Relaxed crystal structures

PrCo2Al8 (Pbam), relaxed in r2SCAN:
{"group": "Pbam", "cell": {"a": 12.417, "b": 14.322, "c": 3.987}, "sites": [["Pr", "4g", 0.1592, 0.1817, 0], ["Co", "4g", 0.0346, 0.5944, 0], ["Co", "4g", 0.1515, 0.9036, 0], ["Al", "2a", 0, 0, 0], ["Al", "2d", 0, 0.5, 0.5], ["Al", "4g", 0.096, 0.7472, 0], ["Al", "4g", 0.1593, 0.4559, 0], ["Al", "4h", 0.0275, 0.8684, 0.5], ["Al", "4h", 0.0461, 0.3217, 0.5], ["Al", "4h", 0.1582, 0.6197, 0.5], ["Al", "4h", 0.169, 0.0074, 0.5], ["Al", "4h", 0.236, 0.8289, 0.5]]}

Cr2Co3H6 (C2/m), relaxed in r2SCAN:
{"group": "C2/m", "cell": {"a": 4.806, "b": 2.758, "c": 11.323, "beta": 90.59}, "sites": [["Cr", "4i", 0.3156, 0, 0.3842], ["Co", "2a", 0, 0, 0], ["Co", "4i", 0.3507, 0, 0.8137], ["H", "4i", 0.0434, 0, 0.7218], ["H", "4i", 0.3299, 0, 0.093], ["H", "4i", 0.3395, 0, 0.5511]]}

Ti2VCo3H5 (P4/nmm), relaxed in r2SCAN:
{"group": "P4/nmm", "origin": 2, "cell": {"a": 2.922, "c": 21.258}, "sites": [["Ti", "2c", 0.25, 0.25, 0.0563], ["Ti", "2c", 0.25, 0.25, 0.8308], ["V", "2c", 0.25, 0.25, 0.2781], ["Co", "2c", 0.25, 0.25, 0.6532], ["Co", "2c", 0.25, 0.25, 0.4098], ["Co", "2c", 0.25, 0.25, 0.5301], ["H", "2a", 0.75, 0.25, 0], ["H", "4f", 0.75, 0.25, 0.113], ["H", "4f", 0.75, 0.25, 0.2266]]}

V7Co5H10 (P4/mmm), relaxed in r2SCAN:
{"group": "P4/mmm", "cell": {"a": 2.881, "c": 20.991}, "sites": [["Co", "1a", 0, 0, 0], ["Co", "2h", 0.5, 0.5, 0.0611], ["Co", "2g", 0, 0, 0.1238], ["V", "2h", 0.5, 0.5, 0.1998], ["V", "2g", 0, 0, 0.2943], ["V", "2h", 0.5, 0.5, 0.3971], ["V", "1b", 0, 0, 0.5], ["H", "2g", 0, 0, 0.2058], ["H", "4i", 0, 0.5, 0.3452], ["H", "4i", 0, 0.5, 0.4485]]}

VH2 (Fm-3m), no spin, relaxed in r2SCAN:
{"group": "Fm-3m", "cell": {"a": 4.187}, "sites": [["V", "4a", 0, 0, 0], ["H", "8c", 0.25, 0.25, 0.25]]}

Lu13Co18H24 (P4/mmm), relaxed in r2SCAN:
{"group": "P4/mmm", "cell": {"a": 3.503, "c": 48.817}, "sites": [["Co", "2f", 0, 0.5, 0], ["Co", "2g", 0, 0, 0.0359], ["Co", "2h", 0.5, 0.5, 0.0361], ["Co", "4i", 0, 0.5, 0.0722], ["Co", "2g", 0, 0, 0.1078], ["Co", "2h", 0.5, 0.5, 0.1072], ["Co", "4i", 0, 0.5, 0.1445], ["Lu", "2g", 0, 0, 0.19], ["Lu", "2h", 0.5, 0.5, 0.2432], ["Lu", "2g", 0, 0, 0.2941], ["Lu", "2h", 0.5, 0.5, 0.3457], ["Lu", "2g", 0, 0, 0.3972], ["Lu", "2h", 0.5, 0.5, 0.4485], ["Lu", "1b", 0, 0, 0.5], ["H", "4i", 0, 0.5, 0.2164], ["H", "4i", 0, 0.5, 0.2685], ["H", "4i", 0, 0.5, 0.32], ["H", "4i", 0, 0.5, 0.3714], ["H", "4i", 0, 0.5, 0.4228], ["H", "4i", 0, 0.5, 0.4743]]}

Nd13Co18H24 (P4/mmm), relaxed in r2SCAN:
{"group": "P4/mmm", "cell": {"a": 3.891, "c": 48.894}, "sites": [["Co", "2f", 0, 0.5, 0], ["Co", "2g", 0, 0, 0.0293], ["Co", "2h", 0.5, 0.5, 0.0295], ["Co", "4i", 0, 0.5, 0.0583], ["Co", "2g", 0, 0, 0.0886], ["Co", "2h", 0.5, 0.5, 0.0884], ["Co", "4i", 0, 0.5, 0.116], ["Nd", "2g", 0, 0, 0.1622], ["Nd", "2h", 0.5, 0.5, 0.2199], ["Nd", "2g", 0, 0, 0.2755], ["Nd", "2h", 0.5, 0.5, 0.3317], ["Nd", "2g", 0, 0, 0.3878], ["Nd", "2h", 0.5, 0.5, 0.4439], ["Nd", "1b", 0, 0, 0.5], ["H", "4i", 0, 0.5, 0.1912], ["H", "4i", 0, 0.5, 0.2476], ["H", "4i", 0, 0.5, 0.3037], ["H", "4i", 0, 0.5, 0.3597], ["H", "4i", 0, 0.5, 0.4159], ["H", "4i", 0, 0.5, 0.4719]]}

Li13Co8Ni8H15 (I4/mmm), relaxed in r2SCAN:
{"group": "I4/mmm", "cell": {"a": 2.807, "c": 97.09}, "sites": [["Li", "2a", 0, 0, 0], ["Li", "4e", 0, 0, 0.4793], ["Li", "4e", 0, 0, 0.0414], ["Li", "4e", 0, 0, 0.438], ["Li", "4e", 0, 0, 0.0827], ["Li", "4e", 0, 0, 0.3966], ["Li", "4e", 0, 0, 0.1242], ["Co", "4e", 0, 0, 0.3001], ["Co", "4e", 0, 0, 0.2139], ["Co", "4e", 0, 0, 0.2715], ["Co", "4e", 0, 0, 0.2428], ["Ni", "4e", 0, 0, 0.3578], ["Ni", "4e", 0, 0, 0.1588], ["Ni", "4e", 0, 0, 0.3278], ["Ni", "4e", 0, 0, 0.1861], ["H", "2b", 0, 0, 0.5], ["H", "4e", 0, 0, 0.0207], ["H", "4e", 0, 0, 0.4586], ["H", "4e", 0, 0, 0.0621], ["H", "4e", 0, 0, 0.4172], ["H", "4e", 0, 0, 0.1035], ["H", "4e", 0, 0, 0.3751], ["H", "4e", 0, 0, 0.1427]]}

Nd5Co7BH9 (P4/nmm), relaxed in r2SCAN:
{"group": "P4/nmm", "origin": 2, "cell": {"a": 3.861, "c": 38.216}, "sites": [["Co", "2c", 0.25, 0.25, -0.0002], ["Co", "4f", 0.75, 0.25, 0.0377], ["Co", "2c", 0.25, 0.25, 0.0761], ["Co", "2c", 0.25, 0.25, 0.9248], ["Co", "4f", 0.75, 0.25, 0.1133], ["B", "2c", 0.25, 0.25, 0.8652], ["Nd", "2c", 0.25, 0.25, 0.1731], ["Nd", "2c", 0.25, 0.25, 0.7521], ["Nd", "2c", 0.25, 0.25, 0.3196], ["Nd", "2c", 0.25, 0.25, 0.6083], ["Nd", "2c", 0.25, 0.25, 0.4641], ["H", "4f", 0.75, 0.25, 0.2116], ["H", "4f", 0.75, 0.25, 0.2835], ["H", "4f", 0.75, 0.25, 0.3559], ["H", "4f", 0.75, 0.25, 0.4278], ["H", "2b", 0.75, 0.25, 0.5]]}

Sm5Co7BH9 (P4/nmm), relaxed in r2SCAN:
{"group": "P4/nmm", "origin": 2, "cell": {"a": 3.798, "c": 37.725}, "sites": [["Co", "2c", 0.25, 0.25, -0.0003], ["Co", "4f", 0.75, 0.25, 0.0391], ["Co", "2c", 0.25, 0.25, 0.0791], ["Co", "2c", 0.25, 0.25, 0.9217], ["Co", "4f", 0.75, 0.25, 0.1179], ["B", "2c", 0.25, 0.25, 0.8599], ["Sm", "2c", 0.25, 0.25, 0.1778], ["Sm", "2c", 0.25, 0.25, 0.7487], ["Sm", "2c", 0.25, 0.25, 0.3221], ["Sm", "2c", 0.25, 0.25, 0.6068], ["Sm", "2c", 0.25, 0.25, 0.4646], ["H", "4f", 0.75, 0.25, 0.2156], ["H", "4f", 0.75, 0.25, 0.2865], ["H", "4f", 0.75, 0.25, 0.3579], ["H", "4f", 0.75, 0.25, 0.4288], ["H", "2b", 0.75, 0.25, 0.5]]}

Sm5Co7BH9 (P4/nmm), relaxed in revTPSS:
{"group": "P4/nmm", "origin": 2, "cell": {"a": 3.665, "c": 39.14}, "sites": [["Co", "2c", 0.25, 0.25, 0.0001], ["Co", "4f", 0.75, 0.25, 0.0406], ["Co", "2c", 0.25, 0.25, 0.0815], ["Co", "2c", 0.25, 0.25, 0.9189], ["Co", "4f", 0.75, 0.25, 0.1215], ["B", "2c", 0.25, 0.25, 0.8564], ["Sm", "2c", 0.25, 0.25, 0.1798], ["Sm", "2c", 0.25, 0.25, 0.7478], ["Sm", "2c", 0.25, 0.25, 0.323], ["Sm", "2c", 0.25, 0.25, 0.6061], ["Sm", "2c", 0.25, 0.25, 0.4646], ["H", "4f", 0.75, 0.25, 0.2168], ["H", "4f", 0.75, 0.25, 0.2876], ["H", "4f", 0.75, 0.25, 0.3584], ["H", "4f", 0.75, 0.25, 0.4292], ["H", "2b", 0.75, 0.25, 0.5]]}
